Relaxed surfaces of SrCuSF (P4/nmm)

Miller indices refer to the conventional cell with roughly a = 4.0 Å, c = 8.7 Å. A slab's termination, or an adsorbate's site, needn't be the most stable one. Unless it was free, the lattice is the bulk crystal's, which may come from another functional.

A (102) slab (8 Cu, 8 F, 8 S and 8 Sr atoms), relaxed in r2SCAN:
32
Lattice="3.9336 0 0 0 11.6928 0 0 0 25.5853" pbc="T T F"
F 2.95 10.952 7.566
S 2.95 2.772 8.221
Cu 2.95 5.057 8.177
Sr 2.95 8.591 8.268
S 0.983 6.25 8.438
Sr 0.983 0.429 8.53
F 0.983 9.706 9.093
Cu 0.983 3.631 9.217
Cu 2.95 2.461 10.569
F 2.95 8.386 10.611
S 2.95 0.162 11.12
Sr 2.95 5.957 11.107
S 0.983 3.582 11.595
Sr 0.983 9.498 11.615
Cu 0.983 1.222 12.031
F 0.983 7.063 12.041
F 2.95 5.736 13.544
Cu 2.95 11.577 13.555
Sr 2.95 3.301 13.97
S 2.95 9.217 13.99
S 0.983 0.944 14.466
Sr 0.983 6.843 14.478
F 0.983 4.413 14.974
Cu 0.983 10.338 15.017
Cu 2.95 9.169 16.368
F 2.95 3.093 16.493
Sr 2.95 0.678 17.055
S 2.95 6.549 17.147
Sr 0.983 4.208 17.317
Cu 0.983 7.742 17.409
S 0.983 10.027 17.364
F 0.983 1.847 18.02

A (111) slab (8 Cu, 8 F, 8 S and 8 Sr atoms), relaxed in r2SCAN with the first 12 atoms held:
32
Lattice="5.5629 0 0 2.7815 9.0866 0 0 0 25.9918" pbc="T T F"
S 2.781 0.667 11.247
F 4.172 6.532 11.672
F 6.954 6.532 11.672
S 5.563 3.311 12.097
Sr 2.781 4.713 12.548
Cu 1.391 1.563 12.996
Cu 4.172 1.563 12.996
Sr 5.563 7.5 13.444
S 2.781 8.902 13.895
F 4.172 5.681 14.32
F 6.954 5.681 14.32
S 2.781 2.459 14.745
S 5.678 1.485 8.19
Sr 2.82 0.284 8.29
Cu 4.305 3.081 8.443
F 6.904 7.533 8.936
F 4.241 7.567 8.938
S 2.735 4.165 9.437
Sr 5.552 5.771 9.82
Cu 0.912 2.664 10.021
Cu 3.905 2.53 10.718
Sr 2.781 8.339 10.681
Cu 1.658 0.597 15.273
Sr 5.564 3.874 15.311
Cu 4.651 0.462 15.971
Sr 2.792 6.442 16.172
S 5.61 8.048 16.554
F 4.103 4.646 17.054
F 1.441 4.68 17.056
Cu 1.258 0.046 17.549
Sr 2.743 2.843 17.702
S 5.447 1.642 17.802

A (213) slab (14 Cu, 14 F, 14 S and 14 Sr atoms), relaxed in r2SCAN with the first 24 atoms held:
56
Lattice="8.7958 0 0 -1.7592 10.1332 0 0 0 25.1613" pbc="T T F"
Sr 1.319 1.27 10.715
F -0.44 2.978 10.703
Cu -1.319 8.044 10.703
S 5.717 9.688 10.731
Sr 0.44 5.144 11.443
S 3.079 6.859 11.427
F 2.199 3.436 11.454
Cu 1.319 8.502 11.454
S 3.958 0.471 12.233
Sr 6.597 2.186 12.217
F 4.838 3.894 12.205
Cu 3.958 8.96 12.205
Sr 5.717 6.06 12.944
S -0.44 7.775 12.928
F 7.476 4.352 12.956
Cu 6.597 9.418 12.956
S 0.44 1.387 13.735
Sr 3.079 3.102 13.719
F 1.319 4.81 13.707
Cu 0.44 9.877 13.707
Sr 2.199 6.976 14.446
S 4.838 8.691 14.43
Cu 4.838 0.201 14.458
F 3.958 5.268 14.458
S 4.23 8.005 7.435
F 6.62 1.183 7.596
Cu 2.828 6.461 7.884
Sr 6.604 9.647 7.882
S 1.363 4.94 8.324
Cu 5.543 6.573 8.33
F 0.438 1.567 8.43
Sr 7.639 3.264 8.453
Cu 0.508 6.88 8.75
Sr 4.798 0.401 9.084
F 3.145 2.02 9.229
S 0.365 8.948 9.244
F 5.758 2.547 9.843
S 6.707 5.817 9.924
Sr 3.896 4.164 9.965
Cu 4.404 7.894 9.957
Cu 7.911 0.351 15.205
S 5.607 2.429 15.237
Sr -0.377 4.081 15.196
F 6.556 5.699 15.318
F 0.373 6.226 15.933
S 1.394 9.431 15.917
Sr -1.28 7.845 16.077
Cu 3.01 1.366 16.411
Sr 4.675 4.982 16.709
F 3.081 6.679 16.732
Cu 6.771 1.672 16.831
S 2.156 3.305 16.837
Cu 0.691 1.785 17.277
Sr 3.951 8.732 17.279
F 5.694 7.063 17.565
S 8.084 0.241 17.726

A (100) slab (6 Cu, 6 F, 6 S and 6 Sr atoms), relaxed in r2SCAN:
24
Lattice="3.9336 0 0 0 8.6504 0 0 0 25.234" pbc="T T F"
F 2.95 8.089 7.407
S 0.983 3.307 7.611
Sr 0.983 6.799 7.804
Cu 2.95 4.173 8.243
Sr 2.95 1.265 9.296
F 0.983 8.568 9.45
Cu 0.983 3.96 9.818
S 2.95 5.823 9.826
F 2.95 0.07 11.509
Cu 2.95 4.255 11.594
S 0.983 2.853 11.726
Sr 0.983 7.24 11.666
S 2.95 5.797 13.508
Sr 2.95 1.411 13.568
Cu 0.983 4.395 13.64
F 0.983 8.58 13.725
S 0.983 2.827 15.408
Cu 2.95 4.691 15.416
F 2.95 0.083 15.784
Sr 0.983 7.385 15.938
Cu 0.983 4.477 16.991
Sr 2.95 1.851 17.43
S 2.95 5.344 17.623
F 0.983 0.562 17.827

A (112) slab (10 Cu, 10 F, 10 S and 10 Sr atoms), relaxed in r2SCAN:
40
Lattice="5.5629 0 0 0 10.2847 0 0 0 25.5953" pbc="T T F"
S 0 3.9 7.722
Sr 2.781 9.307 7.91
F 1.472 7.368 7.987
F 4.091 7.368 7.987
Sr 2.781 5.33 8.334
S 0 0.158 8.47
Cu 1.243 2.184 8.513
Cu 4.32 2.184 8.513
Sr 0 7.675 9.85
S 2.781 2.445 10.108
F 1.428 5.771 10.37
F 4.135 5.771 10.37
Cu 1.292 0.555 10.562
Cu 4.271 0.555 10.562
Sr 0 3.869 10.857
S 2.781 9.001 10.874
Sr 2.781 6.267 12.353
S 0 1.079 12.476
F 1.416 4.267 12.798
F 4.147 4.267 12.798
Cu 1.353 9.409 12.798
Cu 4.21 9.409 12.798
S 0 7.455 13.119
Sr 2.781 2.267 13.243
Sr 0 4.665 14.738
S 2.781 9.818 14.721
Cu 1.292 7.979 15.033
Cu 4.271 7.979 15.033
F 1.428 2.762 15.225
F 4.135 2.762 15.225
S 2.781 6.089 15.488
Sr 0 0.858 15.745
Cu 1.243 6.35 17.082
Cu 4.32 6.35 17.082
S 0 8.376 17.125
Sr 2.781 3.204 17.261
F 1.472 1.165 17.609
F 4.091 1.165 17.609
Sr 2.781 9.511 17.686
S 0 4.634 17.874

A (101) slab (6 Cu, 6 F, 6 S and 6 Sr atoms), relaxed in r2SCAN:
24
Lattice="3.9336 0 0 0 9.5028 0 0 0 25.5014" pbc="T T F"
S 2.95 1.608 7.83
F 2.95 7.382 8.134
Cu 0.983 2.326 8.67
Sr 0.983 8.738 8.673
Sr 2.95 5.268 9.465
F 0.983 6.588 9.92
Cu 2.95 1.701 10.16
S 0.983 3.296 10.752
S 2.95 9.258 11.323
Cu 0.983 1.122 11.802
F 2.95 5.834 11.8
Sr 0.983 7.157 12.413
Sr 2.95 3.707 13.089
Cu 2.95 0.239 13.699
F 0.983 5.031 13.702
S 0.983 1.606 14.179
S 2.95 7.568 14.749
Cu 0.983 9.163 15.341
F 2.95 4.276 15.582
Sr 0.983 5.596 16.036
Sr 2.95 2.126 16.828
Cu 2.95 8.538 16.831
F 0.983 3.483 17.367
S 0.983 9.256 17.672
